Relaxed structures: I222 Ag2BaSnSe4(001) on F-43m BeSe(100)

1 cell of Ag2BaSnSe4(001) on 4 of BeSe(100), with [100] along [01-1]; the film is strained by +2.1% and −2.5% in the plane and +0.3% along its normal. The learned potential PET-MAD placed the film on the substrate, for up to three pairs of terminations. DFT then relaxed up to 6 Å on each side of the interface, with the rest of the substrate held and the rest of the film rigid, and the same atoms of each slab alone.

The interface (12 Ag, 6 Ba, 28 Be, 52 Se and 6 Sn atoms), relaxed in r2SCAN+rVV10:
104
Lattice="0 7.291 0 -7.291 0 0 0 0 56" pbc="T T F"
Se -5.472 -0.001 6.656
Se -1.826 3.645 6.656
Be -3.177 3.644 8.204
Be -0.479 3.645 8.207
Be -6.823 7.29 8.204
Be -4.125 7.29 8.207
Se -3.649 1.822 9.363
Se 0 1.821 9.361
Se -3.645 5.466 9.361
Se -0.004 5.468 9.363
Be -5.47 1.847 10.662
Be -1.824 1.795 10.658
Be -5.47 5.441 10.658
Be -1.825 5.493 10.662
Se -1.822 3.642 11.929
Se -5.468 7.287 11.929
Se -1.822 0 11.952
Se -5.468 3.645 11.952
Be -3.646 0 13.22
Be 0 0 13.22
Be -3.646 3.646 13.22
Be 0 3.646 13.22
Se -3.646 1.823 14.509
Se 0 1.823 14.509
Se -3.646 5.468 14.509
Se 0 5.468 14.509
Be -5.468 1.823 15.798
Be -1.823 1.823 15.798
Be -5.468 5.468 15.798
Be -1.823 5.468 15.798
Se -5.468 0 17.087
Se -1.823 0 17.087
Se -5.468 3.646 17.087
Se -1.823 3.646 17.087
Be -3.646 0 18.375
Be 0 0 18.375
Be -3.646 3.646 18.375
Be 0 3.646 18.375
Se -3.647 1.805 19.663
Se -0.011 1.799 19.665
Se -7.287 5.489 19.661
Se -3.632 5.492 19.664
Be -5.474 1.754 20.939
Be -5.462 5.543 20.936
Be -1.837 1.751 20.962
Be -1.805 5.544 20.96
Se -5.476 3.65 22.107
Se -1.817 3.648 22.159
Se -5.461 0.002 22.338
Se -1.82 0.002 22.361
Be -7.271 3.477 23.325
Be -3.669 3.864 23.275
Be -7.267 0.15 23.709
Be -3.656 7.131 23.717
Se -7.074 2.062 24.822
Se -3.855 5.211 24.827
Se -3.597 1.289 25.433
Se -0.035 5.929 25.367
Ag -1.862 3.575 25.618
Sn -1.81 7.234 26.723
Ba -5.462 3.617 27.119
Se -0.472 1.406 28.377
Se -3.129 5.772 28.386
Ag -1.803 3.588 28.519
Ag -5.452 7.248 29.598
Se -3.998 2.091 29.738
Se -6.907 5.114 29.745
Sn -5.45 3.602 31.162
Ba -1.804 7.247 31.162
Se -6.905 2.111 32.614
Se -3.995 5.094 32.614
Ag -5.45 7.247 32.657
Se -3.259 1.448 33.895
Ag -1.805 3.602 33.852
Se -0.35 5.756 33.895
Ba -5.45 3.602 35.347
Sn -1.804 7.247 35.348
Se -0.349 1.448 36.799
Ag -1.804 3.602 36.843
Se -3.259 5.756 36.799
Ag -5.45 7.248 38.038
Se -3.995 2.111 38.081
Se -6.904 5.093 38.081
Sn -5.45 3.602 39.533
Ba -1.804 7.247 39.533
Se -6.905 2.111 40.985
Se -3.995 5.094 40.984
Ag -5.45 7.247 41.028
Ag -1.805 3.602 42.223
Se -3.259 1.448 42.266
Se -0.35 5.756 42.266
Ba -5.45 3.602 43.718
Sn -1.804 7.247 43.718
Se -0.324 1.44 45.144
Se -3.292 5.77 45.143
Ag -1.81 3.603 45.29
Ag -5.457 7.248 46.237
Se -3.985 2.164 46.499
Se -6.929 5.041 46.488
Ba -1.81 7.246 47.746
Sn -5.459 3.607 48.035
Ag -5.464 7.257 49.174
Se -6.91 1.992 49.362
Se -4.018 5.231 49.36

The strained slab of I222 Ag2BaSnSe4(001) alone (12 Ag, 6 Ba, 24 Se and 6 Sn atoms), relaxed in r2SCAN+rVV10:
48
Lattice="0 7.291 0 -7.291 0 0 0 0 38.4" pbc="T T F"
Se -3.248 1.579 7.275
Se -0.351 5.631 7.286
Ag -1.801 3.604 7.468
Sn -1.801 7.251 8.605
Ba -5.444 3.605 8.892
Se -0.329 1.406 10.141
Se -3.276 5.817 10.147
Ag -1.798 3.615 10.417
Ag -5.459 7.263 11.32
Se -3.96 2.129 11.499
Se -6.926 5.086 11.499
Sn -5.441 3.608 12.925
Ba -1.796 7.253 12.925
Se -6.897 2.117 14.377
Se -3.986 5.099 14.377
Ag -5.441 7.253 14.42
Ag -1.797 3.608 15.616
Se -3.251 1.454 15.659
Se -0.342 5.762 15.659
Ba -5.442 3.608 17.11
Sn -1.796 7.253 17.111
Se -0.341 1.454 18.562
Ag -1.796 3.608 18.606
Se -3.251 5.762 18.562
Se -3.987 2.116 19.844
Se -6.896 5.099 19.844
Ag -5.442 7.254 19.801
Sn -5.441 3.608 21.296
Ba -1.796 7.253 21.296
Se -6.897 2.117 22.748
Se -3.986 5.099 22.748
Ag -5.441 7.253 22.791
Se -3.251 1.454 24.03
Ag -1.797 3.608 23.987
Se -0.342 5.762 24.03
Ba -5.442 3.608 25.481
Sn -1.796 7.253 25.482
Se -0.316 1.446 26.907
Se -3.284 5.776 26.906
Ag -1.802 3.609 27.054
Ag -5.449 7.254 28
Se -3.977 2.17 28.263
Se -6.921 5.047 28.252
Ba -1.802 7.252 29.509
Sn -5.451 3.613 29.798
Ag -5.456 7.263 30.937
Se -6.902 1.998 31.125
Se -4.01 5.237 31.123

The interface (12 Ag, 6 Ba, 28 Be, 52 Se and 6 Sn atoms), relaxed in r2SCAN+rVV10:
104
Lattice="0 7.291 0 -7.291 0 0 0 0 56" pbc="T T F"
Se -1.823 0.169 7.029
Be -5.456 1.825 6.955
Se -1.821 3.479 7.03
Se -5.468 3.814 7.029
Be -1.81 5.47 6.955
Se -5.467 7.125 7.03
Be -7.29 0 8.366
Be -3.644 3.646 8.366
Be 0.001 3.641 8.368
Be -3.645 7.287 8.368
Se -7.284 1.82 9.675
Se -3.651 1.821 9.672
Se -3.639 5.465 9.675
Se -0.005 5.467 9.672
Be -5.468 1.823 10.96
Be -1.823 1.823 10.951
Be -5.468 5.469 10.951
Be -1.822 5.468 10.96
Se -5.468 0 12.235
Se -1.823 0 12.235
Se -5.468 3.646 12.235
Se -1.823 3.646 12.235
Be -3.646 0 13.523
Be 0 0 13.523
Be -3.646 3.646 13.523
Be 0 3.646 13.523
Se -3.646 1.823 14.812
Se 0 1.823 14.812
Se -3.646 5.468 14.812
Se 0 5.468 14.812
Be -5.468 1.823 16.101
Be -1.823 1.823 16.101
Be -5.468 5.468 16.101
Be -1.823 5.468 16.101
Se -5.468 0 17.39
Se -1.823 0 17.39
Se -5.468 3.646 17.39
Se -1.823 3.646 17.39
Be -3.637 3.64 18.688
Be -0.016 3.648 18.686
Be -3.637 7.29 18.669
Be -0.004 7.284 18.677
Se -3.631 1.799 19.968
Se -0.02 1.81 19.963
Se -3.636 5.481 19.962
Se -0.021 5.474 19.976
Be -5.488 1.786 21.233
Be -5.455 5.458 21.241
Be -1.813 1.8 21.29
Be -1.851 5.541 21.289
Se -5.223 3.598 22.493
Se -1.81 3.668 22.544
Se -5.712 7.246 22.549
Se -1.839 0.009 22.747
Be -7.116 3.808 23.248
Be -3.845 0.376 23.264
Ag -1.972 3.005 25.175
Se -3.808 1.277 25.342
Se -7.089 4.363 25.399
Sn -5.394 2.856 26.553
Ba -1.637 6.657 26.666
Se -3.877 4.384 27.918
Se -6.81 1.434 28.109
Ag -1.699 2.934 28.119
Se -3.174 0.717 29.347
Se -0.209 5.078 29.338
Ag -5.312 6.51 29.251
Ba -5.315 2.914 30.779
Sn -1.669 6.56 30.779
Se -0.178 0.724 32.231
Se -3.161 5.105 32.231
Ag -5.315 6.56 32.274
Se -3.824 1.46 33.513
Ag -1.67 2.914 33.47
Se -6.806 4.369 33.513
Sn -5.315 2.914 34.965
Ba -1.67 6.56 34.964
Se -6.807 1.459 36.416
Se -3.824 4.369 36.416
Ag -1.67 2.914 36.46
Se -3.161 0.723 37.698
Se -0.178 5.105 37.698
Ag -5.316 6.56 37.655
Ba -5.315 2.914 39.15
Sn -1.669 6.56 39.15
Se -0.178 0.724 40.602
Se -3.161 5.105 40.602
Ag -5.315 6.56 40.645
Ag -1.67 2.914 41.841
Se -3.824 1.46 41.884
Se -6.806 4.369 41.884
Sn -5.315 2.914 43.336
Ba -1.67 6.56 43.335
Se -6.798 1.434 44.761
Se -3.838 4.402 44.76
Ag -1.671 2.92 44.908
Ag -5.315 6.567 45.854
Se -3.109 0.748 46.105
Se -0.232 5.095 46.117
Ba -5.314 2.92 47.363
Sn -1.675 6.569 47.652
Ag -5.324 6.574 48.791
Se -0.059 0.729 48.979
Se -3.299 5.128 48.977
